Relaxed point defects in Ga2O3 (C2/m)

Each is one defect in a periodic cell, named by the atoms that it adds and removes. Nearby atoms may have rearranged, and its site needn't be the most stable one. Unless it was free, the lattice is the bulk crystal's, which may come from another functional.

Ni in place of one Ga atom (Ga31NiO48, charge -1, atomic moments summing to 2 μB), relaxed in r2SCAN:
80
Lattice="7.5162 1.5195 -5.6376 -6.1277 7.5977 -0.0024 4.7393 7.5977 5.6424" pbc="T T T"
O 3.412 6.05 -5.292
Ga 5.325 3.039 -4.593
Ga 5.311 6.098 -4.588
O 7.233 3.038 -4.253
O 1.104 7.603 -4.261
Ga 8.23 4.56 -3.969
Ga 2.098 6.084 -3.973
Ga 2.132 9.119 -3.983
O 4.964 1.521 -3.436
O 4.957 4.55 -3.436
O 4.88 7.542 -3.419
O 2.55 3.041 -2.211
O 2.548 6.073 -2.195
O 8.705 7.592 -2.194
O 2.557 9.115 -2.195
O 2.559 12.163 -2.193
Ga 5.43 4.563 -1.662
Ga -0.71 6.077 -1.654
Ga 5.414 7.596 -1.692
Ga -0.703 9.124 -1.657
Ga 5.416 10.626 -1.695
O 0.298 4.558 -1.378
O 6.426 6.082 -1.36
O 0.292 7.599 -1.373
O 6.418 9.111 -1.362
O 0.306 10.644 -1.376
O 6.424 12.141 -1.368
Ga 2.216 1.509 -1.038
Ga 2.203 4.554 -1.04
Ga 8.332 6.081 -1.038
Ga 2.2 7.596 -1.038
Ga 8.331 9.116 -1.048
Ga 2.209 10.635 -1.043
O 4.094 4.569 -0.358
O -2.047 6.008 -0.385
O 4.092 7.599 -0.352
O 10.228 9.113 -0.352
O -2.045 9.187 -0.39
O 4.096 10.638 -0.351
O 4.099 13.676 -0.353
O 2.023 3.058 0.345
O -4.141 7.594 0.295
O 2.039 6.079 0.358
O 8.172 7.596 0.358
O 2.041 9.123 0.361
O 8.167 10.625 0.359
O 2.041 12.157 0.362
Ga 3.927 6.077 1.042
Ni -2.223 7.595 1
Ga 3.928 9.118 1.043
Ga -2.208 10.612 1.044
Ga 3.931 12.157 1.045
Ga 3.937 15.199 1.049
O -0.291 4.555 1.387
O 5.837 6.077 1.372
O -0.272 7.596 1.408
O 5.834 9.116 1.375
O -0.292 10.635 1.374
O 5.836 12.161 1.374
Ga 0.693 6.085 1.666
Ga 6.832 7.597 1.659
Ga 0.693 9.106 1.668
Ga 6.827 10.639 1.659
Ga 0.7 12.151 1.664
O 3.572 4.561 2.198
O 3.578 7.597 2.205
O -2.634 9.167 2.216
O 3.576 10.639 2.206
O 3.58 13.678 2.203
O 1.189 9.119 3.444
O 1.167 12.146 3.434
O 1.189 15.19 3.42
Ga 4.05 7.589 3.981
Ga 4.042 10.635 3.984
Ga -2.087 12.139 3.968
O -1.091 13.66 4.25
O 5.038 9.115 4.255
Ga 0.815 10.632 4.6
Ga 0.825 13.677 4.605
O 2.708 10.622 5.289

Ni in place of one Ga atom (Ga31NiO48, charge +1), loosely relaxed in r2SCAN:
80
Lattice="7.5162 1.5195 -5.6376 -6.1277 7.5977 -0.0024 4.7393 7.5977 5.6424" pbc="T T T"
O 3.432 6.089 -5.292
Ga 5.315 3.038 -4.595
Ga 5.309 6.068 -4.606
O 7.23 3.029 -4.265
O 1.106 7.612 -4.269
Ga 8.213 4.559 -3.977
Ga 2.09 6.084 -3.98
Ga 2.108 9.12 -3.943
O 4.965 7.682 -3.496
O 4.946 1.519 -3.43
O 4.949 4.569 -3.439
O 2.583 3.037 -2.197
O 2.584 6.084 -2.207
O 8.678 7.604 -2.214
O 2.575 9.121 -2.18
O 2.568 12.151 -2.208
Ga 5.417 4.561 -1.662
Ga -0.679 6.085 -1.669
Ga 5.426 7.62 -1.675
Ga -0.686 9.101 -1.671
Ga 5.419 10.604 -1.671
O 0.296 4.559 -1.363
O 6.411 6.091 -1.409
O 0.311 7.595 -1.364
O 6.432 9.114 -1.364
O 0.279 10.633 -1.366
O 6.412 12.132 -1.406
Ga 2.197 1.528 -1.057
Ga 2.209 4.565 -1.043
Ga 8.33 6.081 -1.048
Ga 2.216 7.597 -1.033
Ga 8.337 9.115 -1.036
Ga 2.195 10.639 -1.034
O 4.098 7.596 -0.358
O 4.088 10.629 -0.361
O 4.09 13.678 -0.351
O 4.086 4.55 -0.348
O -2.029 6.146 -0.323
O -2.03 9.047 -0.32
O 10.218 9.117 -0.35
O 2.033 12.156 0.349
O 2.045 3.023 0.357
O 2.024 6.084 0.362
O -4.013 7.594 0.405
O 8.162 7.593 0.356
O 2.02 9.107 0.368
O 8.168 10.642 0.354
Ni -2.204 7.596 0.959
Ga -2.208 10.641 1.044
Ga 3.927 12.156 1.042
Ga 3.926 15.197 1.042
Ga 3.922 6.075 1.058
Ga 3.924 9.117 1.054
O -0.311 4.553 1.362
O 5.832 6.074 1.378
O -0.374 7.594 1.37
O 5.834 9.121 1.388
O -0.311 10.641 1.374
O 5.838 12.16 1.374
Ga 0.673 6.075 1.657
Ga 6.826 7.598 1.666
Ga 0.669 9.117 1.658
Ga 6.835 10.64 1.664
Ga 0.705 12.155 1.662
O -2.551 9.024 2.146
O 3.556 4.542 2.212
O 3.574 7.593 2.207
O 3.572 10.639 2.203
O 3.569 13.679 2.21
O 1.164 9.104 3.423
O 1.192 12.154 3.439
O 1.164 15.193 3.45
Ga 4.034 7.591 3.98
Ga 4.044 10.63 3.976
Ga -2.092 12.148 3.982
O 5.038 9.107 4.289
O -1.091 13.67 4.28
Ga 0.811 10.622 4.586
Ga 0.808 13.663 4.58
O 2.704 10.643 5.279

Ni in place of one Ga atom (Ga31NiO48, charge -3), loosely relaxed in r2SCAN:
80
Lattice="7.5162 1.5195 -5.6376 -6.1277 7.5977 -0.0024 4.7393 7.5977 5.6424" pbc="T T T"
Ga 5.357 6.059 -4.672
Ga 5.418 3.028 -4.581
O 7.33 3.032 -4.251
O 1.198 7.625 -4.267
Ga 2.169 6.093 -3.969
Ga 2.3 9.128 -3.944
Ni 4.69 9.105 -3.635
O 5.004 4.526 -3.457
O 5.068 1.515 -3.433
O 4.688 7.249 -3.386
O 2.544 3.053 -2.256
O 2.468 6.088 -2.166
O 8.773 7.596 -2.196
O 2.512 12.206 -2.152
O 2.282 9.135 -2.075
Ga 5.374 10.489 -1.75
Ga 5.442 4.676 -1.688
Ga 5.378 7.745 -1.731
Ga -0.713 6.076 -1.642
Ga -0.644 9.18 -1.64
O 0.303 4.553 -1.388
O 6.423 6.202 -1.375
O 6.412 12.038 -1.417
O 0.233 7.6 -1.267
O 0.282 10.751 -1.313
O 6.547 9.118 -1.172
Ga 2.291 1.478 -1.076
Ga 2.194 4.546 -1.064
Ga 8.334 6.127 -1.027
Ga 2.151 7.599 -0.97
Ga 8.426 9.118 -1.044
Ga 2.18 10.681 -0.984
O -2.054 5.841 -0.455
O -2.037 9.341 -0.48
O 4.089 4.653 -0.396
O 4.146 13.658 -0.368
O 4.067 7.635 -0.338
O 10.306 9.096 -0.347
O 4.081 10.633 -0.341
O -4.161 7.583 0.136
O 2.013 3.116 0.288
O 8.144 13.573 0.299
O 2.012 6.109 0.388
O 8.255 7.585 0.38
O 2.007 9.139 0.447
O 8.243 10.61 0.383
O 2.05 12.193 0.39
Ga -2.194 10.635 0.94
Ga 3.915 6.102 1.031
Ga 3.974 12.162 1.032
Ga 3.907 9.125 1.061
Ga 4.035 15.195 1.054
O 5.845 6.082 1.334
O 5.881 12.169 1.346
O -0.262 4.548 1.401
O 5.828 9.114 1.405
O -0.309 10.622 1.387
O -0.382 7.589 1.546
Ga 6.853 7.599 1.607
Ga 6.853 10.632 1.616
Ga 0.794 3.045 1.684
Ga 0.65 6.121 1.685
Ga 0.631 9.064 1.706
Ga 0.68 12.142 1.655
O 3.593 4.579 2.156
O 3.609 7.6 2.228
O -2.863 9.443 2.234
O 3.606 10.661 2.208
O 3.667 13.682 2.193
O 1.259 15.165 3.346
O 1.248 9.122 3.449
O 1.151 12.105 3.407
Ga -2.061 12.062 3.924
Ga 4.138 7.555 3.992
Ga 4.076 10.619 3.979
O 5.084 9.108 4.218
O -1.057 13.592 4.203
Ga 0.806 10.603 4.596
Ga 0.879 13.673 4.589
O 2.752 10.568 5.281

Ni in place of one Ga atom (Ga31NiO48, charge -2, atomic moments summing to 1.1 μB), loosely relaxed in r2SCAN:
80
Lattice="7.5162 1.5195 -5.6376 -6.1277 7.5977 -0.0024 4.7393 7.5977 5.6424" pbc="T T T"
O 3.412 6.076 -5.291
Ga 5.327 3.028 -4.591
Ga 5.297 6.067 -4.598
O 7.184 3.031 -4.311
O 1.058 7.599 -4.292
Ga 8.19 4.502 -3.989
Ga 2.067 6.134 -3.976
Ni 2.242 9.132 -3.931
O 4.894 1.518 -3.44
O 4.922 4.557 -3.435
O 4.936 7.599 -3.447
O 2.574 3.047 -2.205
O 2.566 6.086 -2.196
O 8.683 7.593 -2.22
O 2.557 12.143 -2.211
O 2.549 9.113 -2.078
Ga 5.413 4.563 -1.668
Ga -0.707 6.071 -1.684
Ga 5.397 7.597 -1.666
Ga -0.679 9.12 -1.698
Ga 5.403 10.623 -1.667
O 0.303 4.561 -1.376
O 6.416 6.083 -1.389
O 0.283 7.587 -1.365
O 6.414 9.109 -1.381
O 0.287 10.649 -1.367
O 6.413 12.14 -1.374
Ga 2.231 1.504 -1.069
Ga 8.33 6.074 -1.063
Ga 8.331 9.109 -1.051
Ga 2.209 4.562 -1.045
Ga 2.193 7.598 -1.021
Ga 2.195 10.631 -1.024
O -2.02 6.047 -0.364
O -2.005 9.141 -0.371
O 10.203 9.116 -0.371
O 4.083 13.661 -0.37
O 4.09 4.568 -0.349
O 4.098 7.591 -0.322
O 4.098 10.641 -0.33
O -4.04 7.6 0.219
O 2.037 3.037 0.349
O 8.165 7.59 0.327
O 8.163 10.636 0.35
O 2.029 12.155 0.349
O 2.029 6.077 0.363
O 2.027 9.113 0.422
Ga -2.226 7.594 1.004
Ga -2.211 10.637 1.03
Ga 3.929 12.157 1.04
Ga 3.943 15.206 1.043
Ga 3.919 6.084 1.065
Ga 3.914 9.116 1.077
O -0.311 4.536 1.374
O 5.835 6.079 1.356
O -0.32 7.583 1.374
O 5.836 9.134 1.365
O -0.309 10.642 1.383
O 5.832 12.172 1.387
Ga 6.835 7.606 1.632
Ga 0.676 6.056 1.651
Ga 0.665 9.107 1.678
Ga 6.838 10.658 1.666
Ga 0.703 12.158 1.662
O 3.561 4.554 2.201
O 3.586 7.594 2.234
O -2.569 9.109 2.188
O 3.567 10.65 2.216
O 3.539 13.669 2.193
O 1.152 9.116 3.443
O 1.169 12.148 3.434
O 1.21 15.187 3.381
Ga 4.065 7.597 4.019
Ga 4.042 10.636 3.99
Ga -2.094 12.145 3.972
O 5.061 9.126 4.227
O -1.081 13.657 4.225
Ga 0.806 10.636 4.604
Ga 0.822 13.684 4.581
O 2.692 10.641 5.275

Ni in place of one Ga atom (Ga31NiO48, atomic moments summing to 1 μB), relaxed in r2SCAN:
80
Lattice="7.5162 1.5195 -5.6376 -6.1277 7.5977 -0.0024 4.7393 7.5977 5.6424" pbc="T T T"
O 3.422 6.065 -5.299
Ga 5.326 3.034 -4.601
Ga 5.303 6.078 -4.591
O 7.247 3.023 -4.266
O 1.122 7.618 -4.27
Ga 8.225 4.557 -3.972
Ga 2.099 6.085 -3.978
Ga 2.143 9.121 -3.947
O 4.961 1.518 -3.442
O 4.957 4.546 -3.439
O 4.916 7.58 -3.444
O 2.566 3.053 -2.216
O 2.559 6.083 -2.199
O 8.671 7.603 -2.214
O 2.573 9.12 -2.173
O 2.568 12.157 -2.201
Ga 5.42 4.562 -1.661
Ga -0.693 6.078 -1.664
Ga 5.408 7.598 -1.68
Ga -0.694 9.121 -1.671
Ga 5.41 10.617 -1.686
O 0.298 4.556 -1.372
O 6.418 6.081 -1.374
O 0.296 7.6 -1.363
O 6.41 9.109 -1.359
O 0.298 10.643 -1.377
O 6.418 12.137 -1.388
Ga 2.232 1.534 -1.063
Ga 2.203 4.564 -1.042
Ga 8.331 6.082 -1.046
Ga 2.202 7.596 -1.03
Ga 8.322 9.111 -1.041
Ga 2.2 10.642 -1.032
O 4.083 4.573 -0.353
O -2.032 6.065 -0.359
O -2.034 9.149 -0.377
O 10.221 9.113 -0.361
O 4.087 10.632 -0.351
O 4.097 13.684 -0.358
O 4.086 7.595 -0.345
O 2.034 3.045 0.347
O 8.168 10.63 0.35
O 2.012 6.091 0.371
O -4.004 7.596 0.393
O 8.168 7.593 0.357
O 2.014 9.108 0.375
O 2.041 12.159 0.358
Ni -2.217 7.594 0.979
Ga -2.211 10.631 1.039
Ga 3.931 12.157 1.045
Ga 3.939 15.2 1.039
Ga 3.918 6.078 1.056
Ga 3.92 9.115 1.054
O -0.308 4.542 1.37
O 5.833 6.078 1.383
O -0.388 7.593 1.388
O 5.833 9.118 1.386
O -0.306 10.647 1.366
O 5.838 12.166 1.367
Ga 0.65 6.077 1.658
Ga 6.83 7.599 1.663
Ga 0.649 9.111 1.656
Ga 6.828 10.642 1.652
Ga 0.702 12.157 1.658
O 3.567 4.556 2.21
O 3.577 7.596 2.214
O -2.587 9.108 2.179
O 3.58 10.637 2.209
O 3.584 13.683 2.202
O 1.154 9.099 3.421
O 1.185 12.14 3.429
O 1.178 15.19 3.44
Ga 4.052 7.59 3.984
Ga 4.053 10.625 3.983
Ga -2.077 12.15 3.978
O 5.057 9.105 4.287
O -1.072 13.671 4.28
Ga 0.813 10.62 4.588
Ga 0.84 13.658 4.582
O 2.707 10.621 5.279
